Relaxed structures from a DFT study of an O vacancy holding one H in amorphous InGaZnO4 (cooled at 270 K/ps)

They can include metastable forms and reference structures, such as a clean host or a free molecule. Learned potentials proposed many of the starting structures, and made any amorphous part.

A periodic cell (24 Ga, 1 H, 24 In, 95 O and 24 Zn atoms, charge +1), relaxed in r2SCAN:
168
Lattice="13.0094 0 0 0 13.0094 0 0 0 13.0094" pbc="T T T"
Ga 3.801 0.711 0.046
O 6.79 10.19 0.039
O 7.351 2.581 0.085
O 8.848 7.912 0.181
Ga 8.201 11.399 0.307
O 3.32 2.46 0.483
O 11.806 3.624 0.452
H 3.292 5.628 0.488
Zn 4.225 8.925 0.581
O 12.764 10.014 0.718
In 5.179 5.696 0.846
O 11.696 12.573 0.956
O 7.308 5.449 1.122
Zn 10.569 7.441 1.124
O 8.415 0.023 1.153
O 5.49 7.673 1.379
In 7.362 8.767 1.489
O 4.249 12.853 1.586
In 10.896 10.692 1.684
Ga 10.789 4.09 1.824
O 1.363 12.309 1.849
O 0.809 6.953 1.935
O 8.707 10.407 2.007
In 7.25 3.47 2.097
O 10.175 5.818 2.123
O 5.012 4.12 2.248
Zn 0.38 8.909 2.154
O 3.735 9.439 2.265
In 3.065 2.922 2.443
O 9.416 2.986 2.412
O 1.082 2.033 2.472
O 11.243 8.653 2.509
In 2.922 11.285 2.529
In 12.77 0.304 2.713
Zn 7.9 0.295 2.967
Zn 12.453 6.186 3.016
O 6.684 1.822 3.118
Zn 8.628 6.075 3.199
Zn 2.219 6.293 3.161
O 12.005 4.327 3.319
In 5.147 0.486 3.388
Ga 4.848 8.409 3.407
O 6.614 8.89 3.441
O 1.307 9.957 3.514
O 2.051 4.38 3.572
O 4.136 6.686 3.643
O 11.434 11.592 3.554
Ga 0.356 3.147 3.709
Zn 7.566 10.538 3.773
O 6.605 12.134 3.816
O 7.373 4.841 3.909
Zn 5.424 5.136 3.913
O 11.826 1.742 3.996
Ga 10.029 2.163 3.976
O 3.634 1.856 4.204
O 9.001 7.725 4.248
O 3.76 12.062 4.237
O 9.276 0.541 4.278
Ga 10.781 8.284 4.297
O 11.712 6.686 4.689
O 0.656 12.851 4.71
Ga 10.156 12.065 4.837
Zn 2.433 0.416 4.918
O 1.652 7.298 4.886
Ga 2.202 9.039 4.857
O 4.073 9.144 5.04
In 12.911 10.957 5.138
Zn 10.829 5.051 5.2
O 8.942 10.722 5.161
O 9.791 3.346 5.339
O 0.982 2.645 5.413
O 11.883 9.227 5.375
In 2.997 3.36 5.601
O 4.588 4.654 5.568
Zn 3.277 6.327 5.579
Zn 8.049 4.165 5.686
Zn 12.507 1.01 5.82
Ga 8.241 7.322 5.91
In 4.28 11.162 6.042
Zn 12.861 7.616 6.22
O 1.59 10.181 6.182
O 11.336 12.361 6.24
O 9.163 5.789 6.311
O 6.468 6.981 6.252
O 2.05 5.006 6.638
O 6.205 10.39 6.612
O 3.115 12.821 6.638
Ga 8.054 10.44 6.744
O 11.679 4.548 6.909
O 6.866 3.506 7.027
In 0.493 3.702 7.218
In 5.232 8.553 7.173
O 8.423 8.667 7.193
Zn 10.464 2.903 7.273
In 5.698 5.217 7.321
O 4.08 6.838 7.29
O 12.304 1.971 7.506
O 11.4 7.572 7.517
O 2.637 2.361 7.695
O 3.716 10.013 7.734
O 9.41 1.407 7.812
O 1.178 7.846 7.813
Zn 10.244 12.705 7.847
Ga 1.735 9.605 7.986
In 10.543 5.83 8.105
O 8.772 11.445 8.082
Ga 2.564 0.54 8.166
In 2.381 6.287 8.388
O 12.951 10.315 8.405
In 7.747 2.343 8.515
O 9.405 4.068 8.725
Zn 11.842 8.768 8.842
O 4.308 4.652 8.953
In 7.815 7.917 9.041
Ga 2.961 3.453 9.131
O 1.32 4.488 9.109
O 6.931 5.846 9.106
O 0.997 0.213 9.193
O 6.742 0.62 9.229
Zn 12.181 1.451 9.341
O 5.762 8.318 9.298
O 3.692 12.912 9.447
Zn 3.88 10.9 9.504
Ga 12.916 11.703 9.546
O 11.285 12.703 9.604
O 9.394 6.783 9.651
O 2.246 9.874 9.823
In 7.731 11.787 9.794
O 11.883 5.785 9.944
Ga 8.373 4.892 10.001
Ga 5.283 0.22 10.247
O 7.25 3.345 10.337
In 5.203 6.196 10.307
O 3.191 6.823 10.284
O 5.657 11.334 10.334
O 8.067 9.627 10.369
O 12.235 2.955 10.532
Ga 0.08 4.571 10.526
O 2.699 2.616 10.709
O 11.156 8.608 10.701
Ga 2.601 8.456 10.949
Zn 1.642 1.002 10.989
Ga 10.741 6.655 11.082
In 6.106 9.35 11.218
O 12.713 11.154 11.297
Zn 9.535 9.26 11.571
Ga 6.142 2.933 11.741
O 9.179 5.368 11.668
O 8.194 12.577 11.666
O 5.176 1.271 11.763
O 6.492 7.081 11.765
O 4.116 9.121 11.798
In 10.965 12.501 11.822
O 5.058 4.481 11.934
Zn 12.606 9.181 11.944
O 12.91 0.847 11.959
O 1.096 4.946 12.012
O 10.162 1.432 12.055
O 1.241 8.165 12.088
Ga 11.791 2.335 12.243
In 2.931 4.05 12.227
O 2.534 12.749 12.163
Ga 7.974 6.325 12.644
Ga 8.471 1.165 12.725
O 11.651 6.891 12.686
O 9.943 10.802 12.66
Zn 0.573 6.555 12.958
In 0.665 11.991 12.994

A periodic cell (24 Ga, 1 H, 24 In, 95 O and 24 Zn atoms, charge +1), relaxed in HSE06:
168
Lattice="13.0094 0 0 0 13.0094 0 0 0 13.0094" pbc="T T T"
O 6.795 10.193 0.022
In 0.669 11.999 0.002
Ga 3.8 0.723 0.057
O 7.352 2.57 0.072
O 8.825 7.902 0.197
Ga 8.199 11.41 0.299
O 3.305 2.468 0.494
O 11.779 3.606 0.453
H 3.294 5.624 0.487
Zn 4.24 8.9 0.572
O 12.75 10.017 0.72
In 5.167 5.673 0.856
O 11.716 12.57 0.972
O 8.422 0.026 1.144
O 7.276 5.405 1.072
Zn 10.551 7.429 1.125
O 5.505 7.651 1.346
In 7.349 8.784 1.469
O 4.237 12.871 1.599
In 10.895 10.699 1.681
Ga 10.791 4.087 1.836
O 0.808 6.948 1.934
O 1.361 12.272 1.866
O 8.711 10.41 1.985
In 7.257 3.47 2.084
O 10.175 5.811 2.142
Zn 0.371 8.907 2.151
O 3.754 9.455 2.248
O 5.004 4.114 2.253
O 9.419 2.993 2.431
O 1.095 2.013 2.488
In 3.067 2.916 2.453
O 11.229 8.655 2.506
In 2.937 11.285 2.539
In 12.785 0.293 2.726
Zn 7.904 0.318 2.958
Zn 12.464 6.172 3.027
O 6.67 1.83 3.091
Zn 2.236 6.29 3.146
Zn 8.651 6.076 3.247
O 12.02 4.314 3.317
In 5.151 0.489 3.386
Ga 4.845 8.422 3.404
O 6.608 8.902 3.406
O 1.313 9.945 3.514
O 2.057 4.372 3.562
O 4.157 6.692 3.629
O 11.429 11.585 3.556
Ga 0.367 3.135 3.71
Zn 7.565 10.547 3.76
O 6.609 12.148 3.79
O 7.381 4.833 3.898
Zn 5.428 5.123 3.914
O 11.837 1.733 3.994
Ga 10.043 2.165 3.985
O 3.638 1.856 4.209
O 3.771 12.061 4.241
O 9.288 0.545 4.267
O 9.006 7.728 4.279
Ga 10.785 8.28 4.29
O 11.717 6.691 4.691
O 0.655 12.838 4.721
Ga 10.152 12.066 4.837
Zn 2.44 0.405 4.93
O 1.676 7.287 4.869
Ga 2.2 9.029 4.859
O 4.066 9.153 5.026
In 12.913 10.945 5.117
Zn 10.843 5.057 5.229
O 8.92 10.744 5.17
O 0.994 2.652 5.416
O 9.806 3.341 5.352
O 11.872 9.233 5.368
In 3.005 3.357 5.603
O 4.591 4.648 5.573
Zn 3.288 6.322 5.574
Zn 8.06 4.162 5.687
Zn 12.497 1 5.824
Ga 8.252 7.327 5.941
In 4.282 11.152 6.038
Zn 12.841 7.633 6.237
O 1.564 10.157 6.181
O 11.319 12.365 6.242
O 9.173 5.79 6.313
O 6.482 6.981 6.28
O 2.066 4.988 6.646
O 6.195 10.382 6.602
O 3.118 12.799 6.648
Ga 8.042 10.445 6.751
O 11.693 4.568 6.932
O 6.872 3.518 7.038
In 0.494 3.71 7.205
In 5.237 8.55 7.183
O 8.412 8.677 7.214
Zn 10.457 2.917 7.296
In 5.697 5.219 7.324
O 4.088 6.84 7.283
O 12.305 1.989 7.502
O 11.39 7.579 7.539
O 2.664 2.353 7.694
O 3.712 10.003 7.713
O 1.193 7.83 7.797
O 9.404 1.421 7.854
Zn 10.227 12.71 7.857
Ga 1.728 9.589 7.982
In 10.549 5.838 8.123
O 8.741 11.46 8.089
Ga 2.578 0.539 8.167
In 2.395 6.283 8.376
O 12.957 10.307 8.432
In 7.727 2.338 8.516
O 9.406 4.09 8.724
O 4.306 4.657 8.948
Zn 11.812 8.785 8.86
Ga 2.958 3.459 9.121
O 1.318 4.49 9.096
O 6.922 5.85 9.111
In 7.812 7.919 9.057
O 1.005 0.215 9.191
O 6.724 0.625 9.232
Zn 12.188 1.449 9.333
O 5.773 8.332 9.286
Zn 3.882 10.897 9.479
O 3.692 12.907 9.452
O 9.394 6.798 9.648
Ga 12.928 11.708 9.552
O 11.299 12.698 9.609
O 2.26 9.857 9.806
In 7.713 11.795 9.799
Ga 8.363 4.895 9.994
O 11.874 5.774 9.96
Ga 5.276 0.218 10.257
O 7.246 3.345 10.33
In 5.201 6.195 10.305
O 3.204 6.832 10.26
O 5.654 11.334 10.325
O 8.058 9.635 10.369
O 12.247 2.951 10.535
Ga 0.086 4.569 10.52
O 2.69 2.628 10.699
O 11.148 8.61 10.722
Ga 2.609 8.453 10.941
Zn 1.64 1.004 10.994
Ga 10.732 6.65 11.088
In 6.101 9.355 11.208
O 12.739 11.169 11.307
Zn 9.529 9.285 11.567
Ga 6.142 2.937 11.738
O 9.159 5.389 11.653
O 6.5 7.097 11.723
O 8.14 12.582 11.666
O 5.162 1.279 11.762
O 4.119 9.121 11.789
In 11.004 12.505 11.831
O 5.047 4.476 11.929
Zn 12.618 9.19 11.944
O 12.902 0.847 11.966
O 10.162 1.407 12.048
O 1.11 4.945 11.999
O 1.244 8.16 12.07
Ga 11.777 2.333 12.235
In 2.93 4.037 12.225
O 2.523 12.768 12.188
Ga 7.949 6.329 12.634
O 9.945 10.835 12.647
Ga 8.466 1.154 12.711
O 11.639 6.881 12.69
Zn 0.566 6.556 12.949

A periodic cell (24 Ga, 24 In, 96 O and 24 Zn atoms), relaxed in r2SCAN:
168
Lattice="13.0094 0 0 0 13.0094 0 0 0 13.0094" pbc="T T T"
Zn 0.634 6.527 0.003
O 6.832 10.183 0.043
Ga 3.798 0.707 0.057
O 7.346 2.568 0.098
O 8.885 7.912 0.211
Ga 8.221 11.401 0.331
O 3.329 2.446 0.502
O 11.879 3.553 0.588
O 3.199 5.727 0.644
Zn 4.141 8.678 0.586
O 12.786 10.015 0.727
In 5.271 5.647 0.817
O 11.717 12.569 0.972
O 7.358 5.409 1.121
O 8.438 0.028 1.171
Zn 10.669 7.375 1.185
O 5.549 7.637 1.422
In 7.376 8.769 1.511
O 4.27 12.81 1.571
In 10.914 10.683 1.698
Ga 10.893 4.175 1.931
O 1.389 12.298 1.86
O 0.876 6.97 1.966
O 8.714 10.414 2.033
In 7.312 3.455 2.124
O 10.067 5.798 2.079
Zn 0.395 8.864 2.136
O 3.698 9.358 2.242
O 5.075 4.08 2.269
O 1.13 2.015 2.507
In 3.11 2.944 2.462
O 9.484 3.023 2.452
Zn 2.603 6.095 2.468
O 11.256 8.674 2.512
In 2.94 11.228 2.507
In 12.789 0.31 2.716
Zn 7.924 0.281 2.99
O 6.711 1.803 3.126
Zn 8.613 6.08 3.223
In 5.157 0.469 3.367
O 12.121 4.444 3.415
Ga 4.847 8.384 3.404
O 2.062 4.441 3.532
O 6.604 8.9 3.468
O 1.293 9.943 3.517
Zn 0.156 6.215 3.607
O 4.135 6.657 3.646
O 11.433 11.605 3.563
Ga 0.39 3.149 3.712
Zn 7.569 10.533 3.792
O 6.612 12.131 3.822
O 7.386 4.827 3.94
Zn 5.441 5.109 3.92
O 11.852 1.766 4.001
Ga 10.047 2.16 3.994
O 3.657 1.833 4.211
O 3.757 12.037 4.217
O 9.296 0.541 4.302
O 9.008 7.733 4.255
Ga 10.806 8.254 4.276
O 0.649 12.843 4.714
O 11.721 6.704 4.774
Ga 2.148 8.962 4.841
Zn 2.432 0.399 4.883
O 1.481 7.261 4.929
Ga 10.163 12.053 4.86
O 4.018 9.108 5.018
In 12.922 10.939 5.115
Zn 10.861 5.037 5.172
O 8.921 10.742 5.191
O 1.022 2.628 5.418
O 9.807 3.341 5.365
Zn 3.153 6.245 5.426
O 11.827 9.26 5.39
O 4.594 4.598 5.556
In 3.046 3.28 5.677
Zn 8.066 4.172 5.719
Zn 12.507 1.002 5.828
Ga 8.25 7.332 5.918
In 4.218 11.119 6.027
O 1.573 10.125 6.184
O 9.172 5.798 6.315
O 6.476 6.97 6.251
Zn 12.796 7.69 6.315
O 11.335 12.37 6.262
O 2.05 4.968 6.614
O 6.166 10.37 6.595
O 3.067 12.795 6.628
Ga 8.014 10.444 6.758
O 11.679 4.566 6.922
O 6.864 3.507 7.044
In 0.484 3.701 7.204
O 4.028 6.822 7.157
In 5.206 8.519 7.156
O 8.393 8.675 7.207
Zn 10.461 2.917 7.292
In 5.671 5.221 7.298
O 12.306 1.974 7.514
O 11.324 7.641 7.577
O 2.684 2.344 7.729
O 3.698 9.985 7.736
O 9.42 1.413 7.856
O 1.138 7.836 7.889
Zn 10.232 12.7 7.861
Ga 1.722 9.59 8.006
In 10.527 5.851 8.103
O 8.744 11.45 8.093
Ga 2.563 0.521 8.173
In 2.397 6.272 8.34
O 12.953 10.328 8.43
In 7.745 2.348 8.537
O 9.393 4.077 8.724
O 4.283 4.665 8.926
Zn 11.819 8.806 8.908
O 1.303 4.473 9.088
O 6.91 5.838 9.106
In 7.793 7.916 9.055
O 1 0.231 9.214
Ga 2.95 3.457 9.171
O 6.749 0.613 9.252
O 5.741 8.313 9.298
Zn 12.149 1.468 9.358
O 3.712 12.883 9.426
Zn 3.896 10.873 9.5
Ga 12.924 11.721 9.566
O 11.283 12.709 9.618
O 9.366 6.776 9.668
O 2.256 9.87 9.838
In 7.731 11.771 9.827
O 11.858 5.792 9.921
Ga 8.371 4.909 10.008
O 3.194 6.816 10.238
Ga 5.282 0.206 10.257
In 5.198 6.166 10.333
O 7.255 3.349 10.358
O 8.058 9.616 10.395
O 5.655 11.318 10.358
Ga 0.054 4.576 10.502
O 12.193 2.962 10.559
O 11.129 8.612 10.743
O 2.694 2.645 10.756
Ga 2.594 8.426 10.939
Zn 1.63 1.04 11.018
Ga 10.748 6.653 11.098
In 6.095 9.33 11.253
O 12.712 11.155 11.31
Zn 9.501 9.231 11.643
O 9.213 5.357 11.674
O 8.21 12.58 11.684
O 5.177 1.257 11.768
Ga 6.133 2.924 11.754
O 6.525 7.052 11.781
O 4.114 9.048 11.819
In 10.977 12.509 11.844
O 5.052 4.468 11.917
O 12.91 0.857 11.982
O 1.027 4.925 11.989
Zn 12.601 9.153 11.972
O 10.174 1.442 12.084
O 1.239 8.151 12.083
O 2.532 12.756 12.159
Ga 11.8 2.355 12.294
In 2.885 4.1 12.312
Ga 8.481 1.169 12.739
Ga 8.034 6.32 12.675
O 11.688 6.885 12.685
O 9.958 10.807 12.682
In 0.679 11.981 13.004

A periodic cell (24 Ga, 1 H, 24 In, 95 O and 24 Zn atoms, net moment 1 μB), relaxed in r2SCAN:
168
Lattice="13.0094 0 0 0 13.0094 0 0 0 13.0094" pbc="T T T"
Zn 0.57 6.581 0.006
In 0.649 11.956 0.032
O 7.319 2.607 0.09
O 6.799 10.158 0.079
Ga 3.929 0.127 0.168
O 8.881 7.917 0.196
Ga 8.166 11.434 0.341
O 11.848 3.631 0.52
H 3.379 6.346 0.661
Zn 4.68 9.713 0.702
O 12.748 10.011 0.744
In 5.244 5.941 0.755
O 11.686 12.561 0.989
O 4.314 11.601 1.134
O 8.327 0.068 1.181
O 7.301 5.485 1.195
Zn 10.651 7.351 1.183
O 4.056 1.367 1.495
O 5.646 7.891 1.467
In 7.516 8.788 1.629
In 10.875 10.692 1.714
Ga 10.856 4.168 1.904
O 1.412 12.32 1.879
O 10.007 5.783 2.036
O 0.929 7.004 1.951
In 7.222 3.506 2.089
O 4.912 4.251 2.097
Zn 2.846 7.141 2.118
O 8.697 10.496 2.065
Zn 0.271 8.844 2.184
O 3.513 9.086 2.246
In 2.984 2.988 2.341
O 1.026 2.036 2.419
O 9.431 3.024 2.405
O 11.219 8.659 2.501
In 2.79 11.034 2.586
In 12.772 0.267 2.738
Zn 7.811 0.406 3
O 6.627 1.929 3.189
Zn 8.558 6.038 3.194
In 4.995 0.616 3.251
O 12.036 4.383 3.394
Ga 4.923 8.444 3.415
Zn 0.479 6.003 3.644
O 4.158 6.743 3.603
O 6.647 9.009 3.586
O 1.192 9.903 3.574
O 11.4 11.589 3.585
Ga 0.306 3.094 3.725
O 1.884 4.378 3.651
O 6.436 12.25 3.71
Zn 5.338 5.108 3.829
Zn 7.469 10.713 3.819
O 7.294 4.845 3.94
O 11.798 1.713 3.995
Ga 10.008 2.186 3.956
O 3.676 12.097 4.131
O 3.53 1.932 4.207
O 9.046 7.675 4.227
O 9.237 0.571 4.264
Ga 10.87 8.14 4.264
O 11.887 6.64 4.709
O 0.612 12.814 4.739
Ga 10.12 12.105 4.845
Zn 2.381 0.453 4.876
Ga 2.138 8.998 4.911
O 1.553 7.28 4.951
O 4.013 9.205 5.007
Zn 10.922 5.024 5.147
O 8.837 10.846 5.188
In 12.838 10.93 5.196
O 9.778 3.362 5.334
Zn 3.191 6.299 5.418
O 11.799 9.202 5.407
O 0.899 2.578 5.463
In 2.888 3.415 5.546
O 4.521 4.68 5.513
Zn 8.039 4.192 5.693
Zn 12.484 1.002 5.852
Ga 8.256 7.349 5.895
In 4.232 11.204 5.981
O 1.523 10.147 6.229
O 9.17 5.807 6.309
O 6.482 7.028 6.296
Zn 12.82 7.63 6.31
O 11.283 12.373 6.271
O 6.155 10.428 6.603
O 3.071 12.847 6.607
O 1.965 5.003 6.65
Ga 8.004 10.473 6.77
O 11.645 4.514 6.941
O 6.83 3.56 7.037
O 4.02 6.854 7.18
In 5.181 8.576 7.162
O 8.431 8.705 7.176
Zn 10.42 2.888 7.262
In 0.464 3.661 7.287
In 5.63 5.256 7.27
O 12.243 1.944 7.564
O 11.358 7.562 7.588
O 3.684 10.05 7.711
O 9.325 1.425 7.805
O 2.549 2.372 7.787
O 1.138 7.85 7.903
Zn 10.191 12.741 7.88
In 10.493 5.803 8.113
Ga 1.73 9.6 8.05
O 8.735 11.451 8.128
Ga 2.532 0.54 8.16
In 2.39 6.291 8.379
In 7.686 2.396 8.548
O 12.945 10.307 8.471
O 9.321 4.053 8.775
O 4.242 4.66 8.936
Zn 11.85 8.746 8.902
In 7.794 7.921 8.999
O 6.871 5.862 9.125
O 0.978 0.202 9.224
Ga 2.913 3.451 9.23
O 1.304 4.502 9.161
O 6.725 0.645 9.272
O 5.758 8.344 9.285
Zn 12.17 1.469 9.411
O 3.683 12.914 9.423
Zn 3.895 10.903 9.489
Ga 12.877 11.716 9.581
O 11.249 12.723 9.637
O 9.343 6.771 9.666
In 7.702 11.792 9.84
O 2.302 9.865 9.876
Ga 8.299 4.915 10.039
O 11.841 5.762 9.96
Ga 5.252 0.233 10.263
In 5.152 6.091 10.348
O 3.227 6.888 10.26
O 7.097 3.39 10.383
O 8.039 9.598 10.406
O 5.64 11.342 10.372
O 12.256 2.968 10.607
Ga 0.074 4.604 10.579
O 11.119 8.6 10.742
O 2.681 2.592 10.819
Zn 1.642 0.962 11.021
Ga 10.716 6.651 11.095
Ga 2.681 8.482 11.065
In 6.08 9.306 11.212
O 12.668 11.156 11.328
Zn 9.502 9.246 11.632
O 9.172 5.358 11.685
O 8.189 12.599 11.695
O 5.119 1.17 11.844
Ga 6.024 2.888 11.812
O 6.402 6.886 11.902
In 10.946 12.509 11.862
O 12.9 0.838 12.002
O 4.871 4.409 12.031
O 1.145 5.017 12.022
O 4.184 9.081 11.965
Zn 12.6 9.176 11.954
O 10.159 1.448 12.111
O 1.22 8.164 12.069
O 2.486 12.687 12.166
Ga 11.799 2.341 12.318
In 2.799 3.871 12.472
Ga 8.029 6.304 12.725
O 11.661 6.864 12.685
O 9.903 10.816 12.698
Ga 8.454 1.199 12.75

A periodic cell (24 Ga, 1 H, 24 In, 95 O and 24 Zn atoms, net moment 1 μB), relaxed in HSE06:
168
Lattice="13.0094 0 0 0 13.0094 0 0 0 13.0094" pbc="T T T"
O 6.805 10.177 0.045
In 0.652 11.957 0.049
O 7.321 2.602 0.089
Ga 3.924 0.117 0.188
O 8.857 7.912 0.199
Ga 8.169 11.452 0.323
O 11.819 3.614 0.529
H 3.387 6.317 0.655
Zn 4.635 9.675 0.681
O 12.736 10.013 0.742
In 5.244 5.93 0.762
O 11.704 12.557 1.001
O 4.28 11.563 1.107
O 8.353 0.076 1.166
O 7.293 5.471 1.2
Zn 10.631 7.349 1.187
O 5.634 7.894 1.438
O 4.059 1.336 1.529
In 7.484 8.82 1.581
In 10.873 10.699 1.709
Ga 10.859 4.173 1.921
O 0.934 7.007 1.944
O 1.404 12.289 1.896
O 8.702 10.494 2.031
In 7.243 3.509 2.091
O 4.9 4.243 2.094
O 10.008 5.783 2.059
Zn 2.849 7.131 2.139
Zn 0.267 8.849 2.184
In 2.996 2.965 2.349
O 3.504 9.084 2.253
O 1.04 2.026 2.422
O 9.438 3.034 2.43
O 11.211 8.665 2.502
In 2.808 11.039 2.599
In 12.785 0.263 2.745
Zn 7.826 0.425 2.979
O 6.637 1.945 3.187
Zn 8.56 6.053 3.217
In 5.015 0.638 3.287
O 12.053 4.379 3.402
Ga 4.924 8.45 3.404
O 6.644 9.019 3.536
O 1.902 4.357 3.64
Zn 0.48 6.007 3.639
O 4.191 6.744 3.598
O 1.2 9.906 3.574
O 11.395 11.585 3.583
O 6.447 12.255 3.645
Ga 0.318 3.086 3.72
Zn 5.346 5.087 3.828
Zn 7.471 10.714 3.806
O 7.304 4.839 3.942
O 11.809 1.708 3.986
Ga 10.022 2.186 3.969
O 3.696 12.095 4.14
O 3.538 1.928 4.227
O 9.248 0.573 4.256
O 9.054 7.674 4.263
Ga 10.872 8.141 4.263
O 11.895 6.648 4.714
O 0.614 12.806 4.743
Ga 10.118 12.104 4.842
Zn 2.391 0.439 4.896
O 1.585 7.271 4.921
Ga 2.137 8.994 4.905
O 4.007 9.209 4.992
Zn 10.939 5.027 5.176
O 8.82 10.866 5.193
In 12.842 10.923 5.172
O 9.795 3.353 5.352
Zn 3.221 6.311 5.415
O 11.798 9.21 5.4
O 0.905 2.585 5.461
In 2.884 3.434 5.522
O 4.526 4.677 5.52
Zn 8.052 4.19 5.697
Zn 12.481 0.998 5.849
Ga 8.275 7.347 5.93
In 4.226 11.184 5.98
O 1.504 10.129 6.224
O 9.186 5.804 6.323
O 6.503 7.027 6.336
Zn 12.804 7.639 6.32
O 11.271 12.377 6.267
O 6.148 10.418 6.587
O 3.073 12.819 6.624
O 1.977 4.989 6.655
Ga 7.994 10.476 6.772
O 11.659 4.528 6.969
O 6.838 3.574 7.053
O 4.038 6.852 7.182
In 5.194 8.572 7.18
O 8.428 8.716 7.196
Zn 10.419 2.898 7.285
In 0.469 3.661 7.277
In 5.631 5.256 7.277
O 12.247 1.956 7.56
O 11.35 7.564 7.606
O 3.683 10.033 7.691
O 2.547 2.362 7.789
O 9.326 1.44 7.858
O 1.161 7.83 7.871
Zn 10.181 12.745 7.883
Ga 1.72 9.581 8.04
In 10.498 5.807 8.131
O 8.705 11.47 8.127
Ga 2.533 0.54 8.162
In 2.405 6.283 8.363
O 12.948 10.295 8.494
In 7.678 2.407 8.557
O 9.313 4.073 8.781
O 4.243 4.647 8.935
Zn 11.805 8.768 8.913
In 7.794 7.929 9.013
O 1.301 4.506 9.15
O 6.856 5.873 9.146
O 0.981 0.199 9.226
Ga 2.903 3.45 9.218
O 6.704 0.665 9.271
O 5.779 8.381 9.276
Zn 12.168 1.463 9.404
O 3.678 12.917 9.429
Zn 3.885 10.91 9.457
Ga 12.886 11.715 9.586
O 11.259 12.713 9.642
O 9.337 6.78 9.666
In 7.691 11.821 9.834
O 2.314 9.843 9.851
Ga 8.289 4.926 10.04
O 11.826 5.754 9.977
O 3.244 6.876 10.238
Ga 5.242 0.241 10.265
O 5.638 11.355 10.342
O 7.096 3.393 10.39
In 5.146 6.05 10.369
O 8.032 9.614 10.403
O 12.262 2.965 10.607
Ga 0.074 4.602 10.569
O 2.664 2.603 10.811
O 11.106 8.602 10.758
Zn 1.632 0.965 11.029
Ga 2.687 8.466 11.041
Ga 10.708 6.652 11.106
In 6.071 9.357 11.182
O 12.694 11.168 11.337
Zn 9.49 9.268 11.633
O 9.159 5.378 11.68
O 8.132 12.614 11.689
O 5.109 1.168 11.849
Ga 6.024 2.88 11.817
O 6.377 6.827 11.918
O 4.191 9.074 11.927
In 10.987 12.518 11.87
O 12.885 0.84 12.009
O 4.856 4.385 12.029
O 1.138 5.006 12.018
O 1.226 8.157 12.043
Zn 12.609 9.181 11.952
O 10.158 1.431 12.097
O 2.469 12.712 12.195
Ga 11.784 2.346 12.31
In 2.794 3.878 12.452
Ga 8.453 1.198 12.734
Ga 8.01 6.297 12.732
O 11.651 6.871 12.691
O 9.908 10.853 12.678
Zn 0.565 6.584 13.005
